Relaxed point defects in Sc2GaAlTe6 (P21/m)

Each is one defect in a periodic cell, named by the atoms that it adds and removes. Nearby atoms may have rearranged, and its site needn't be the most stable one. Unless it was free, the lattice is the bulk crystal's, which may come from another functional.

One interstitial H atom (Al6Ga6HSc12Te36, charge +1), loosely relaxed in r2SCAN:
61
Lattice="11.369 0 0.0255 0 12.463 0 0.007 0 13.8741" pbc="T T T"
Te 10.494 3.128 1.371
Te 10.486 7.284 1.383
Te 10.491 11.433 1.373
Te 3.244 3.13 1.526
Te 3.251 7.286 1.53
Te 3.254 11.439 1.537
Sc 1.227 1.05 1.633
Sc 1.225 5.21 1.633
Sc 1.227 9.357 1.637
Te 6.769 1.059 2.28
Te 6.751 5.218 2.359
Te 6.749 9.361 2.356
Ga 8.335 3.144 2.86
Ga 8.334 7.284 2.889
Ga 8.33 11.428 2.86
Al 2.651 3.126 4.06
Al 2.651 7.283 4.062
Al 2.655 11.444 4.07
Te 1.082 1.054 4.578
Te 1.089 5.207 4.58
Te 1.09 9.366 4.583
Sc 6.906 1.064 5.159
Sc 6.892 5.214 5.296
Sc 6.896 9.365 5.281
Te 8.908 3.131 5.407
Te 8.908 7.293 5.438
Te 8.904 11.453 5.407
Te 4.79 3.124 5.585
Te 4.791 7.287 5.58
Te 4.797 11.464 5.606
Te 6.766 1.133 8.242
Te 6.615 5.122 8.307
Te 6.611 9.355 8.304
Te 2.465 1.018 8.438
Te 2.447 5.2 8.444
Sc 4.506 7.233 8.55
Te 2.418 9.257 8.455
H 6.539 11.868 8.468
Sc 4.406 3.143 8.561
Sc 4.334 11.319 8.554
Te 10.357 3.148 9.316
Te 10.285 7.264 9.317
Te 10.335 11.394 9.309
Al 8.887 1.053 9.88
Al 8.738 5.188 9.858
Al 8.743 9.341 9.861
Ga 3.056 1.031 10.992
Ga 3.064 5.194 10.993
Ga 3.065 9.314 11.003
Te 4.64 3.1 11.482
Te 4.665 7.253 11.493
Te 4.645 11.411 11.462
Sc 10.211 3.128 12.284
Sc 10.192 7.264 12.285
Sc 10.21 11.408 12.285
Te 8.179 1.034 12.36
Te 8.164 5.182 12.389
Te 8.165 9.347 12.387
Te 0.933 1.036 12.52
Te 0.938 5.2 12.521
Te 0.939 9.335 12.527

One interstitial H atom (Al6Ga6HSc12Te36, charge -1), loosely relaxed in r2SCAN:
61
Lattice="11.369 0 0.0255 0 12.463 0 0.007 0 13.8741" pbc="T T T"
Te 10.225 11.416 1.192
Te 10.499 3.033 1.413
Te 10.495 7.337 1.42
Te 3.436 11.415 1.485
Te 3.117 3.035 1.562
Te 3.123 7.339 1.567
Sc 1.19 5.188 1.656
Sc 1.134 0.722 1.826
Sc 1.133 9.649 1.826
Te 6.67 1.085 2.36
Te 6.735 5.191 2.38
Te 6.674 9.302 2.358
H 1.036 11.415 2.825
Ga 8.184 11.423 2.847
Ga 8.325 3.111 2.873
Ga 8.323 7.267 2.876
Al 2.527 11.417 3.961
Al 2.622 3.119 4.089
Al 2.621 7.251 4.093
Te 1.052 5.185 4.606
Te 1.106 1.076 4.734
Te 1.102 9.297 4.73
Sc 6.832 1.026 5.299
Sc 6.893 5.19 5.323
Sc 6.831 9.347 5.3
Te 8.875 3.095 5.432
Te 8.88 7.288 5.434
Te 8.867 11.418 5.36
Te 4.721 11.418 5.547
Te 4.776 3.14 5.6
Te 4.773 7.239 5.604
Te 6.611 1.034 8.285
Te 6.633 5.188 8.336
Te 6.609 9.345 8.288
Te 2.489 1.043 8.474
Te 2.5 5.189 8.477
Te 2.491 9.337 8.473
Sc 4.503 11.423 8.527
Sc 4.518 3.114 8.583
Sc 4.517 7.267 8.585
Te 10.304 11.422 9.225
Te 10.336 3.123 9.333
Te 10.341 7.259 9.335
Al 8.756 1.054 9.782
Al 8.757 9.329 9.784
Al 8.764 5.193 9.866
Ga 3.038 1.031 11.026
Ga 3.071 5.194 11.024
Ga 3.039 9.356 11.025
Te 4.632 3.106 11.534
Te 4.635 7.275 11.534
Te 4.642 11.421 11.486
Sc 10.173 11.424 12.153
Te 8.148 1.046 12.299
Sc 10.22 3.088 12.312
Sc 10.222 7.295 12.314
Te 8.152 9.336 12.301
Te 8.205 5.188 12.405
Te 0.922 5.192 12.536
Te 0.921 0.999 12.582
Te 0.922 9.388 12.581

One interstitial H atom (Al6Ga6HSc12Te36, atomic moments summing to 0.6 μB), relaxed in r2SCAN:
61
Lattice="11.369 0 0.0255 0 12.463 0 0.007 0 13.8741" pbc="T T T"
Te 10.473 3.126 1.365
Te 10.472 7.276 1.366
Te 10.471 11.43 1.364
Te 3.229 3.126 1.517
Te 3.231 7.279 1.519
Te 3.228 11.434 1.514
Sc 1.205 1.048 1.607
Sc 1.206 5.203 1.613
Sc 1.205 9.354 1.607
Te 6.756 1.047 2.329
Te 6.743 5.2 2.362
Te 6.753 9.35 2.355
Ga 8.322 3.123 2.878
Ga 8.324 7.268 2.883
Ga 8.322 11.424 2.879
Al 2.634 11.432 4.048
Al 2.635 3.12 4.051
Al 2.632 7.279 4.052
Te 1.066 1.046 4.561
Te 1.068 5.2 4.567
Te 1.064 9.358 4.56
Sc 6.876 1.042 5.258
Sc 6.875 5.199 5.317
Sc 6.879 9.345 5.3
Te 8.897 3.121 5.418
Te 8.903 7.268 5.423
Te 8.897 11.433 5.422
Te 4.77 3.115 5.576
Te 4.767 7.277 5.573
Te 4.784 11.43 5.559
Te 6.69 1.165 8.262
Te 6.614 5.185 8.303
Te 6.656 9.266 8.278
Te 2.478 1.037 8.441
Te 2.484 5.202 8.445
Te 2.493 9.351 8.439
Sc 4.472 3.111 8.566
Sc 4.497 7.288 8.563
Sc 4.572 11.434 8.552
H 6.499 11.643 8.826
Te 10.351 3.144 9.307
Te 10.34 7.266 9.311
Te 10.335 11.425 9.298
Al 8.826 1.065 9.838
Al 8.75 5.204 9.821
Al 8.783 9.341 9.827
Ga 3.072 1.038 10.97
Ga 3.086 5.204 10.979
Ga 3.081 9.357 10.968
Te 4.644 3.112 11.509
Te 4.655 7.277 11.511
Te 4.637 11.429 11.529
Te 8.182 1.048 12.347
Sc 10.212 3.136 12.267
Sc 10.209 7.276 12.265
Sc 10.215 11.429 12.266
Te 8.175 5.2 12.359
Te 8.179 9.354 12.352
Te 0.934 1.053 12.504
Te 0.946 5.205 12.51
Te 0.94 9.354 12.504
